Relaxed crystal structures

NaLa(O2)2 (I41/amd), relaxed in r2SCAN:
{"group": "I4_1/amd", "origin": 1, "cell": {"a": 4.807, "c": 13.542}, "sites": [["La", "4a", 0, 0, 0], ["Na", "4b", 0, 0, 0.5], ["O", "8e", 0, 0, 0.1875], ["O", "8e", 0, 0, 0.2972]]}

NaLa(O2)2 (P-1), relaxed in r2SCAN:
{"group": "P-1", "cell": {"a": 6.882, "b": 6.883, "c": 7.428, "alpha": 62.61, "beta": 89.61, "gamma": 89.21}, "sites": [["Na", "2i", 0.1195, 0.264, 0.2102], ["Na", "2i", 0.3733, 0.2256, 0.7909], ["La", "2i", 0.1253, 0.7458, 0.2555], ["La", "2i", 0.3769, 0.7516, 0.7442], ["O", "2i", 0.0928, 0.0167, 0.6522], ["O", "2i", 0.1066, 0.4707, 0.8475], ["O", "2i", 0.1441, 0.9629, 0.8644], ["O", "2i", 0.1626, 0.517, 0.6389], ["O", "2i", 0.3337, 0.4196, 0.331], ["O", "2i", 0.3548, 0.0644, 0.158], ["O", "2i", 0.4015, 0.5877, 0.1302], ["O", "2i", 0.4133, 0.9034, 0.3651]]}

NaLa(O2)2 (Pc), relaxed in r2SCAN:
{"group": "Pc", "cell": {"a": 6.849, "b": 6.848, "c": 7.53, "beta": 117.33}, "sites": [["Na", "2a", 0, 0.1244, 0], ["Na", "2a", 0.4912, 0.375, 0.4905], ["La", "2a", 0.0291, 0.3749, 0.5634], ["La", "2a", 0.5301, 0.1244, 0.0641], ["O", "2a", 0.2054, 0.3592, 0.9476], ["O", "2a", 0.2511, 0.1383, 0.4814], ["O", "2a", 0.2947, 0.0787, 0.6856], ["O", "2a", 0.3666, 0.4179, 0.1519], ["O", "2a", 0.7197, 0.3884, 0.9708], ["O", "2a", 0.7411, 0.1072, 0.4474], ["O", "2a", 0.7783, 0.17, 0.6489], ["O", "2a", 0.882, 0.331, 0.1769]]}

Na3La(O2)3 (P213), relaxed in r2SCAN:
{"group": "P2_13", "cell": {"a": 7.933}, "sites": [["La", "4a", 0.05, 0.05, 0.05], ["Na", "4a", 0.3049, 0.3049, 0.3049], ["Na", "4a", 0.5351, 0.5351, 0.5351], ["Na", "4a", 0.7924, 0.7924, 0.7924], ["O", "12b", 0.2805, 0.0076, 0.2885], ["O", "12b", 0.4645, -0.0016, 0.2515]]}

K3La(O2)3 (P213), relaxed in HSEsol:
{"group": "P2_13", "cell": {"a": 8.506}, "sites": [["La", "4a", 0.0469, 0.0469, 0.0469], ["K", "4a", 0.3079, 0.3079, 0.3079], ["K", "4a", 0.5325, 0.5325, 0.5325], ["K", "4a", 0.7901, 0.7901, 0.7901], ["O", "12b", 0.2884, 0.0045, 0.3165], ["O", "12b", 0.4532, -0.0084, 0.2751]]}

Na3La(O2)3 (P1), relaxed in r2SCAN:
{"group": "P1", "cell": {"a": 7.945, "b": 7.954, "c": 7.981, "alpha": 90.33, "beta": 90.76, "gamma": 91.96}, "sites": [["Na", "1a", 0, 0, 0], ["Na", "1a", 0.0005, 0.4272, 0.13], ["Na", "1a", 0.0803, 0.4755, 0.5126], ["Na", "1a", 0.0963, 0.04, 0.642], ["Na", "1a", 0.2699, 0.7502, 0.277], ["Na", "1a", 0.3326, 0.265, 0.8367], ["Na", "1a", 0.4904, 0.5503, 0.5068], ["Na", "1a", 0.511, 0.9132, 0.5876], ["Na", "1a", 0.6085, 0.532, 0.0953], ["Na", "1a", 0.6135, 0.919, 0.0007], ["Na", "1a", 0.777, 0.2017, 0.3262], ["Na", "1a", 0.835, 0.7016, 0.7743], ["La", "1a", 0.2463, 0.6748, 0.8666], ["La", "1a", 0.3579, 0.1719, 0.2565], ["La", "1a", 0.7389, 0.2851, 0.7429], ["La", "1a", 0.8644, 0.7995, 0.359], ["O", "1a", 0.022, 0.724, 0.0999], ["O", "1a", 0.0374, 0.1133, 0.2539], ["O", "1a", 0.0563, 0.3122, 0.7394], ["O", "1a", 0.0824, 0.7481, 0.6128], ["O", "1a", 0.1297, 0.9966, 0.3639], ["O", "1a", 0.2581, 0.4588, 0.2913], ["O", "1a", 0.2605, 0.9815, 0.8813], ["O", "1a", 0.262, 0.7253, 0.5696], ["O", "1a", 0.3116, 0.4494, 0.1123], ["O", "1a", 0.327, 0.92, 0.0437], ["O", "1a", 0.4207, 0.1839, 0.5658], ["O", "1a", 0.5026, 0.5101, 0.803], ["O", "1a", 0.547, 0.694, 0.8082], ["O", "1a", 0.5531, 0.2789, 0.4731], ["O", "1a", 0.5582, 0.771, 0.3155], ["O", "1a", 0.5707, 0.2016, 0.9955], ["O", "1a", 0.6025, 0.9536, 0.2943], ["O", "1a", 0.7387, 0.2758, 0.0463], ["O", "1a", 0.7854, 0.5491, 0.5339], ["O", "1a", 0.7954, 0.0152, 0.5944], ["O", "1a", 0.819, 0.9925, 0.7784], ["O", "1a", 0.8307, 0.4933, 0.3625], ["O", "1a", 0.839, 0.7377, 0.0609], ["O", "1a", 0.9943, 0.4538, 0.8425]]}
